Relaxed structures: amorphous In13Ge7Te80

A learned potential made each cell by melting and quenching, and DFT then relaxed it at 0 K.

A cell of the glass, with its volume free (Ge7In14Te83), relaxed in r2SCAN+rVV10:
104
Lattice="15.4273 0 0 0 15.4273 0 0 0 15.4273" pbc="T T T"
Te 0.939 2.891 0.113
Te 6.438 12.973 0.121
Te 12.817 7.696 0.231
Te 11.019 15.127 0.154
Te 7.111 7.751 0.296
Te 10.258 10.605 0.651
Te 4.773 9.165 0.96
Te 14.339 11.05 0.99
In 9.134 13.256 0.98
Te 3.592 3.349 1.1
Te 14.91 14.214 1.195
Te 6.991 3.71 1.402
Te 0.527 6.881 1.988
Te 3.523 0.376 2.088
Te 10.422 1.506 2.127
Te 14.831 1.567 2.131
Te 0.88 9.802 2.666
Te 12.918 12.71 2.661
Te 8.741 9.323 2.88
Te 5.493 11.023 2.888
Te 12.508 4.648 2.997
Te 3.059 6.988 3.276
Te 11.271 7.203 3.421
Te 6.887 1.72 3.584
Te 2.191 12.419 3.576
Te 8.479 13.569 3.793
Te 6.129 5.822 3.889
Te 15.092 4.867 4.093
In 1.42 0.756 4.204
Te 12.223 0.935 4.151
Ge 13.115 9.298 4.363
Te 9.829 11.101 4.648
Te 4.716 3.461 4.714
Te 9.709 3.962 5.231
Te 0.348 13.774 5.159
Te 5.669 14.812 5.185
Te 5.296 9.689 5.329
In 10.515 14.649 5.514
Te 2.529 5.509 5.585
Te 14.968 7.673 5.677
Ge 10.472 6.39 5.829
In 2.89 10.95 5.926
Te 15.23 2.409 6.108
Te 3.528 0.839 6.239
Ge 6.736 6.085 6.408
Te 12.298 12.738 6.648
Te 8.542 7.949 6.667
Te 11.849 9.785 6.797
Te 0.248 10.18 6.857
Te 7.803 3.825 7.221
Te 12.487 6.896 7.584
Te 8.96 0.121 7.836
Te 4.549 6.698 7.773
In 6.351 14.006 7.892
Te 7.936 11.643 8.019
In 4.539 3.251 8.104
Te 3.581 12.739 8.068
Te 12.756 0.599 8.287
Te 1.205 2.604 8.642
Te 12.024 3.581 8.846
Te 0.086 13.095 9.044
Te 0.568 6.292 9.125
In 11.131 13.757 9.081
Te 4.971 10.418 9.268
In 0.366 9.042 9.543
In 9.805 2.173 9.64
Te 4.899 0.356 9.678
In 15.182 0.431 9.727
Te 10.753 6.054 9.733
Te 6.266 7.635 9.945
Te 13.096 9.944 10.216
Te 9.466 11.843 10.291
Te 7.778 3.758 10.931
In 2.15 12.59 10.916
Te 2.732 9.793 10.965
Te 13.46 12.6 11.13
In 2.004 5.672 11.44
Ge 6.415 1.53 11.476
Te 2.363 2.901 11.685
Te 13.224 6.2 11.872
Te 13.296 2.727 11.984
Te 10.573 0.96 12.139
Te 4.636 6.782 12.146
Te 4.209 13.997 12.206
Te 8.014 15.018 12.245
Te 9.773 8.428 12.407
Te 14.644 0.168 12.494
In 12.607 9.218 13.124
Te 6.957 11.415 13.34
Te 0.447 12.501 13.266
Te 4.717 2.385 13.396
Te 0.291 9.399 13.403
In 9.083 3.049 13.493
Te 0.175 6.469 13.509
Te 11.904 11.925 13.825
Ge 5.84 5.021 13.861
Ge 12.058 5.646 14.245
Ge 8.502 9.551 14.329
Te 2.991 12.683 14.561
Te 13.126 3.276 14.736
Te 7.249 1.526 15.04
Te 3.618 5.88 15.102
Te 2.076 0.021 15.176
Te 9.644 5.177 15.192

A cell of the glass, with its volume free (Ge7In12Te78), relaxed in r2SCAN+rVV10:
97
Lattice="15.1285 0 0 0 15.1285 0 0 0 15.1285" pbc="T T T"
Te 8.355 3.434 0.36
Te 13.757 14.218 0.375
Te 4.805 3.445 0.461
Ge 3.28 7.484 0.567
Te 0.904 2.159 0.701
Te 2.881 12.747 0.902
Te 11.376 8.029 1.031
Te 1.189 6.049 1.143
Ge 5.178 14.059 1.187
Te 10.493 12.211 1.321
Ge 2.586 3.937 1.728
Te 8.355 1.071 1.864
In 0.977 14.601 1.857
In 11.234 1.442 2.029
Te 6.416 12.114 2.316
Te 4.643 1.204 2.36
Te 14.023 3.013 2.425
Te 9.212 6.589 2.371
Te 4.631 8.557 2.527
Te 0.2 10.14 2.716
In 2.953 10.774 3.019
Te 12.32 14.101 3.04
Te 6.657 4.772 3.511
Te 8.434 13.501 3.901
Te 13.531 6.859 3.979
Te 10.822 10.302 4.163
Te 3.005 3.516 4.306
In 11.047 5.58 4.456
In 7.953 2.43 4.585
In 8.823 8.39 4.606
In 0.492 2.365 4.674
Te 10.852 2.801 4.695
Te 0.597 14.62 4.682
Te 3.447 14.603 5.045
Te 2.288 6.875 5.288
Te 14.633 10.868 5.3
Te 3.969 11.929 5.43
Te 6.467 9.479 5.5
Te 6.769 15.044 5.566
Te 10.841 14.397 5.745
Ge 15.053 6.043 6.025
Te 6.25 5.771 6.096
In 12.553 8.831 6.146
In 10.108 11.777 6.5
Te 14.21 3.659 6.726
In 1.309 9.12 6.709
Te 10.223 7.042 6.756
Te 6.733 3.266 7.33
Te 7.633 10.991 7.625
Te 1.551 1.991 8
Te 14.458 7.524 8.113
Te 2.783 10.965 8.223
Te 8.408 0.511 8.316
Te 12.045 10.741 8.38
Te 15.109 13.346 8.451
Te 10.505 4.329 8.705
Te 2.926 4.395 8.678
Te 12.982 0.045 8.875
Te 3.533 0.175 9.011
Te 7.065 7.323 8.971
Te 4.273 7.303 9.087
In 7.83 4.622 9.779
Te 10.466 1.809 9.982
Te 10.207 9.192 9.982
Te 14.15 4.211 10.289
Ge 1.482 14.143 10.382
Te 1.486 10.067 10.584
Te 8.56 12.188 10.631
Te 7.326 14.733 10.692
Ge 13.306 1.691 10.998
In 4.128 1.767 11.268
Te 12.217 7.797 11.314
Te 6.144 10.93 11.253
Te 2.813 4.246 11.436
Ge 11.491 5.15 11.377
Te 3.486 8.2 11.7
Te 6.598 2.974 11.804
Te 7.619 8.043 11.846
Te 2.472 12.348 12.012
Te 0.364 0.549 12.127
Te 12.766 11.53 12.247
Te 11.591 13.963 12.272
Te 8.876 5.619 12.533
Te 15.049 4.659 12.869
Te 9.315 2.305 13.078
Te 3.275 0.046 13.335
Te 14.762 8.593 13.727
Te 5.986 14.415 13.827
Te 6.294 11.221 14.026
Te 4.936 6.333 14.077
Te 12.034 2.161 14.322
Te 12.523 4.928 14.25
Te 2.19 9.47 14.373
Te 9.681 13.908 14.422
Te 9.876 9.842 14.723
Te 14.105 11.327 14.747
Te 7.258 8.498 14.758

A cell of the glass, with its volume free (Ge7In14Te82), relaxed in r2SCAN+rVV10:
103
Lattice="15.5043 0 0 0 15.5043 0 0 0 15.5043" pbc="T T T"
Ge 6.3 12.002 0.41
Te 3.764 9.488 0.555
Te 1.054 8.641 0.778
Te 0.997 12.675 0.806
Te 0.724 1.991 1.145
Te 9.37 2.866 1.112
Te 13.018 15.411 1.264
Te 5.874 0.328 1.372
Te 4.752 6.612 1.377
Te 7.171 9.563 1.427
In 1.89 6.009 1.46
Te 10.613 14.044 1.597
Te 5.486 3.852 1.911
Te 10.13 7.454 2.021
Te 3.479 13.209 2.013
Te 12.549 6.122 2.065
Te 7.18 13.611 2.375
Te 12.713 10.868 2.469
In 15.394 11.562 3.143
In 13.319 8.31 3.562
Te 11.348 2.422 3.895
Ge 3.911 3.526 3.919
Te 4.292 7.541 3.976
Te 0.623 8.83 3.976
Te 1.827 5.117 4.145
Te 6.008 9.771 4.055
Te 8.637 6.167 4.234
Te 3.497 1.02 4.284
Te 3.161 11.853 4.4
Te 9.014 11.292 4.829
Te 13.854 2.257 5.056
In 11.791 11.454 5.217
Te 0.793 13.074 5.299
Te 13.028 13.948 5.352
Te 9.135 14.997 5.595
Te 7.493 1.877 5.69
In 9.116 8.587 5.664
In 10.027 4.108 5.781
Te 14.453 4.821 5.754
Te 5.457 4.425 5.883
Te 12.097 8.699 6.118
Te 1.991 1.714 6.59
Te 0.064 9.046 6.819
Te 4.412 14.405 7.099
Te 11.577 15.321 7.329
Te 6.723 8.688 7.363
Te 5.675 11.93 7.365
Te 12.231 5.02 7.513
Te 2.767 9.006 7.534
Ge 3.704 3.504 7.566
In 8.232 13.282 7.689
In 6.319 0.807 8.011
Te 8.328 4.59 8.051
Te 10.238 11.455 8.191
Te 2.102 5.376 8.483
Te 9.851 6.768 8.909
Te 0.56 3.136 9.139
Te 1.496 13.36 9.116
Te 13.991 0.042 9.189
Te 14.919 7.398 9.504
Te 14.219 12.694 9.478
Te 5.182 2.801 9.604
Te 10.229 1.64 9.718
In 2.435 10.718 9.725
Te 13.179 9.58 9.776
Te 7.838 8.487 9.907
Te 12.227 3.494 10.055
Te 7.572 14.791 10.07
Te 5.253 11.392 10.232
Ge 4.796 14.098 10.339
Te 11.18 12.237 10.717
Te 5.567 6.753 10.848
Te 2.53 1.761 10.983
In 11.845 15.091 10.998
Te 11.151 7.208 11.613
Te 8.126 3.364 11.829
Te 3.098 5.145 11.76
In 1.374 13.43 12.037
Te 14.859 6.2 12.109
In 13.949 10.213 12.377
Te 1.307 10.581 12.396
Te 0.275 1.743 12.667
Ge 6.643 5.242 12.839
In 10.177 4.921 12.999
Te 1.902 7.303 12.993
Te 4.104 13.714 13.049
Te 14.519 14.595 13.157
Te 10.224 15.374 13.321
Te 4.229 1.063 13.427
Te 12.56 3.514 13.416
Te 4.691 8.627 13.517
Te 12.928 7.891 13.846
Te 8.211 12.196 13.862
Te 8.361 9.135 14.035
Te 4.475 4.293 14.068
Te 13.222 12.185 14.292
Ge 10.592 13.126 14.642
Ge 1.588 0.372 14.654
Te 8.203 6.198 14.762
Te 7.445 1.672 14.994
Te 0.787 4.29 15.116
In 11.496 1.653 15.221
Te 10.854 9.505 15.296

A cell of the glass, with its volume free (Ge7In12Te78), relaxed in r2SCAN+rVV10:
97
Lattice="15.1101 0 0 0 15.1101 0 0 0 15.1101" pbc="T T T"
Te 7.24 0.532 0.022
Te 10.698 6.685 0.351
Te 4.166 5.832 0.72
In 8.843 4.645 0.84
Te 1.094 10.861 0.967
Ge 13.714 11.768 1.073
Te 8.429 10.774 1.183
Te 13.196 1.778 1.4
Te 9.565 14.932 1.408
Ge 3.383 1.472 1.797
Te 12.281 9.65 1.895
Te 5.974 1.881 2.17
In 3.175 12.422 2.162
Te 12.647 5.273 2.465
Te 1.512 7.464 2.485
Te 12.912 13.691 2.703
Te 6.631 7.554 2.871
Te 8.539 12.955 2.984
Te 1.946 14.761 2.985
Te 2.37 3.525 3.073
In 13.956 7.69 3.357
Te 4.89 10.658 3.476
In 14.947 2.364 3.575
Te 8.638 4.153 3.567
Ge 11.154 4.152 4.419
Te 8.9 7.166 4.416
Ge 11.555 10.152 4.429
Te 11.192 1.503 4.632
Te 8.981 10.043 4.73
Te 5.671 13.866 4.796
Te 5.63 3.765 4.95
Te 0.801 11.219 4.968
In 5.197 6.547 5.058
Te 14.364 4.696 5.219
Te 12.624 12.424 5.164
Ge 3.112 10.055 5.274
Te 2.537 7.455 5.409
Te 15.042 0.395 5.652
Te 12.75 8.299 5.828
Te 3.225 2.905 5.979
Te 7.245 0.684 6.081
Te 3.521 13.995 6.582
Te 10.843 5.323 6.804
Te 12.702 1.273 6.911
Te 9.337 14.013 6.854
Te 7.779 11.907 7.514
Te 9.192 3.259 7.601
Te 6.406 7.282 7.573
Te 0.584 4.367 7.708
Te 4.027 10.929 7.686
In 1.102 11.23 7.778
Te 11.107 9.782 8.424
In 5.283 0.261 8.469
Te 0.632 1.529 8.6
Te 0.428 8.654 8.579
Te 4.512 3.047 8.657
In 6.907 4.64 8.665
Ge 4.485 8.526 9.116
Te 13.45 5.13 9.32
Te 0.636 13.456 9.457
Te 9.777 7.188 9.637
Te 6.366 12.996 9.652
In 13.475 9.74 10.047
Te 13.185 12.57 10.245
Te 2.568 6.927 10.459
Te 10.075 11.021 10.729
Te 7.592 1.565 10.763
Te 6.39 9.31 10.84
Te 11.903 2.245 10.926
Te 3.529 15.015 11.039
Te 8.366 5.198 11.145
Te 8.872 14.257 11.108
Te 1.531 2.372 11.152
Te 15.09 4.899 11.558
Te 4.377 5.17 11.559
Te 2.243 10.869 11.7
Ge 10.426 8.622 11.763
Te 11.305 0.028 12.408
Te 5.32 1.569 12.398
Te 12.905 8.341 12.436
In 6.4 6.93 12.528
Te 11.507 4.157 12.938
Te 5.389 11.273 12.998
In 2.253 8.435 13.067
Te 13.251 12.078 13.575
Te 14.783 14.359 13.767
Te 8.907 8.247 13.877
Te 8.047 12.037 13.854
In 1.806 12.609 13.851
Te 14.046 2.979 14.132
Te 9.454 2.51 14.193
Te 2.553 1.734 14.444
Te 6.381 4.663 14.559
Te 1.523 4.498 14.709
Te 4.652 8.425 14.65
Te 0.31 7.312 14.847
Te 4.339 13.408 14.857

A cell of the glass, with its volume free (Ge7In14Te82), relaxed in r2SCAN+rVV10:
103
Lattice="15.4564 0 0 0 15.4564 0 0 0 15.4564" pbc="T T T"
Te 12.453 11.671 -0.001
Ge 7.444 14.667 0.095
Te 4.055 0.983 0.313
Te 0.855 12.401 0.296
In 11.112 5.119 0.42
Ge 7.324 5.472 0.455
Te 13.199 0.779 0.671
Te 2.446 10.032 0.771
In 6.403 9.187 1.011
Te 15.413 8.673 1.336
Te 3.97 7.383 1.641
In 1.616 3.011 1.678
Te 7.423 3.163 1.688
Te 9.569 15.101 1.761
Te 1.694 0.166 1.892
Te 14.996 4.926 1.876
Ge 14.191 12.282 1.872
Te 12.005 7.306 1.966
Te 5.499 14.704 2.136
Te 8.057 7.234 2.171
Te 10.162 3.275 2.365
Te 8.316 12.604 2.801
Te 13.713 14.649 2.894
Te 5.841 10.905 3.281
Te 3.715 3.879 3.416
Te 10.738 11.202 3.417
Te 13.256 3.614 3.71
In 0.6 7.059 3.715
Te 13.916 10.377 3.668
Ge 12.242 5.99 4.214
Te 2.356 11.617 4.26
Te 6.238 0.684 4.483
Te 2.795 8.898 4.696
Te 0.866 0.928 5.087
Te 5.687 7.517 5.166
Te 10.81 1.063 5.321
Te 2.229 5.28 5.251
In 3.62 1.468 5.412
Te 13.924 7.523 5.51
Te 0.142 11.963 5.834
In 6.939 10.229 5.86
Te 10.349 5.516 5.95
In 10.691 12.288 5.999
Te 7.988 13.177 6.001
Te 6.532 3.813 6.07
Te 12.377 14.624 6.589
Te 3.846 14.216 6.801
In 11.637 3.226 6.992
Te 14.417 3.78 7.272
Te 6.597 6.354 7.414
Te 9.047 8.921 7.399
Te 7.494 1.487 7.576
Te 3.812 3.356 7.67
Te 0.157 0.807 7.757
Te 11.456 10.518 7.986
Te 0.798 8.127 8.109
Te 5.164 10.579 8.07
Te 1.409 13.529 8.074
Te 7.969 14.024 8.765
Te 13.942 12.157 9.004
Te 9.036 4.823 9.151
In 5.196 13.501 9.214
Ge 5.638 2.23 9.258
Te 12.782 7.031 9.3
Te 3.242 7.914 9.348
Te 10.638 2.038 9.425
Te 11.967 14.927 9.381
In 7.4 9.785 9.587
Te 1.91 2.507 9.71
Te 14.479 4.865 9.856
In 14.877 9.626 10.095
Te 6.372 4.37 10.608
Te 10.475 6.659 10.79
Te 4.559 0.514 10.955
Te 3.844 11.821 11.063
Te 8.805 11.654 11.159
Te 12.472 10.742 11.516
Te 3.615 4.042 11.641
Te 12.217 3.144 11.704
Te 2.787 6.706 11.754
Te 7.15 8.019 11.945
Te 7.081 15.383 12
Te 15.235 14.349 12.336
Te 0.765 9.505 12.545
Te 10.392 14.841 12.645
Ge 9.073 9.707 12.922
Te 11.46 8.67 13.206
Te 2.993 13.266 13.226
Te 10.149 2.104 13.317
Te 14.4 6.526 13.377
In 14.588 11.746 13.352
Ge 6.651 12.009 13.375
Te 5.336 9.539 13.678
Te 9.06 5.417 13.967
Te 1.728 2.671 14.288
Te 13.313 4.077 14.328
Te 6.96 1.643 14.429
In 0.227 0.307 14.728
Te 4.877 5.734 15.019
Te 1.124 6.594 15.096
Te 8.553 10.985 15.159
In 11.328 14.234 15.179
Te 4.613 12.192 15.375

A cell of the glass, with its volume free (Ge7In12Te78), relaxed in r2SCAN+rVV10:
97
Lattice="15.0341 0 0 0 15.0341 0 0 0 15.0341" pbc="T T T"
Te 9.669 4.786 0.234
Te 13.734 5.89 0.195
Te 12.969 9.851 0.272
In 3.026 0.231 0.688
Te 12.134 1.403 0.822
Ge 4.77 2.599 0.918
Te 2.063 6.877 0.915
Te 6.913 14.075 0.895
Te 5.804 5.152 1.108
Te 7.635 8.834 1.123
Te 4.872 8.281 1.442
Te 0.906 4.316 1.664
Ge 11.561 5.751 1.754
Te 4.402 11.063 1.821
Te 7.175 1.673 1.873
In 10.584 13.056 2.044
Te 1.676 11.004 2.07
Te 0.596 14.373 2.077
Ge 8.076 4.541 2.458
Te 10.893 8.109 2.46
Te 14.381 1.784 2.617
Te 12.882 11.553 2.621
Te 10.52 0.645 3.041
Te 8.156 11.856 3.017
Te 3.173 3.034 3.106
Te 4.502 14.256 3.181
Te 8.264 7.233 3.628
Te 11.802 4.176 3.803
Te 14.177 7.8 3.773
Te 1.854 7.516 4.304
Te 5.512 7.823 4.671
In 2.014 14.132 4.707
Te 5.62 3.834 4.892
In 5.903 1.023 4.952
Te 9.355 10.294 5.026
Te 12.845 13.707 4.967
Te 8.323 14.788 5.523
Te 2.047 5.04 5.614
Te 1.678 11.512 5.687
Te 0.05 0.793 6.079
In 10.618 5.021 6.216
In 14.07 7.558 6.519
Te 5.225 11.848 6.475
Te 14.041 11.703 6.564
Te 7.856 4.379 6.739
Ge 7.441 10.472 6.868
Te 4.025 15.03 7.046
Te 14.672 4.772 7.051
Te 10.77 12.518 7.112
In 8.916 1.755 7.319
Te 6.445 8.062 7.308
Te 11.677 2.585 7.403
Te 2.212 2.072 7.495
Te 11.412 7.516 7.615
Te 3.088 8.896 7.84
In 14.46 14.182 8.384
Te 0.348 9.053 8.499
Te 4.732 4.867 8.892
Te 8.836 11.315 8.97
Te 4.965 11.409 9.257
Te 11.772 14.056 9.337
Te 2.771 6.645 9.485
Te 1.712 12.856 9.461
Te 8.554 6.712 9.611
Te 6.759 13.48 9.818
Te 8.402 1.573 10.044
Te 14.28 4.847 9.998
Ge 12.383 6.665 10.021
Te 0.093 1.549 10.083
In 10.935 2.736 10.17
Te 4.812 0.745 10.3
Te 12.227 10.951 10.573
Ge 6.404 5.673 10.746
In 14.825 11.726 11.154
Te 10.473 5.371 11.379
In 2.145 14.796 11.625
Te 12.811 1.238 11.69
Te 7.822 8.939 11.777
Te 12.741 8.503 11.853
Te 5.332 7.624 12.207
Te 1.187 9.455 12.313
Te 7.252 4.012 12.514
Te 3.689 10.72 12.522
Te 5.612 1.004 12.975
Te 13.119 4.199 13.01
Te 3.503 3.719 13.225
Te 2.134 6.156 13.223
Te 14.805 13.556 13.322
Te 8.347 14.413 13.38
Te 4.077 13.528 13.496
Te 1.544 1.836 13.697
Te 7.205 10.801 13.939
Te 9.678 1.746 13.96
Ge 7.296 6.26 14.116
Te 10.154 10.444 14.234
Te 10.878 13.132 14.198
In 0.393 11.106 14.583
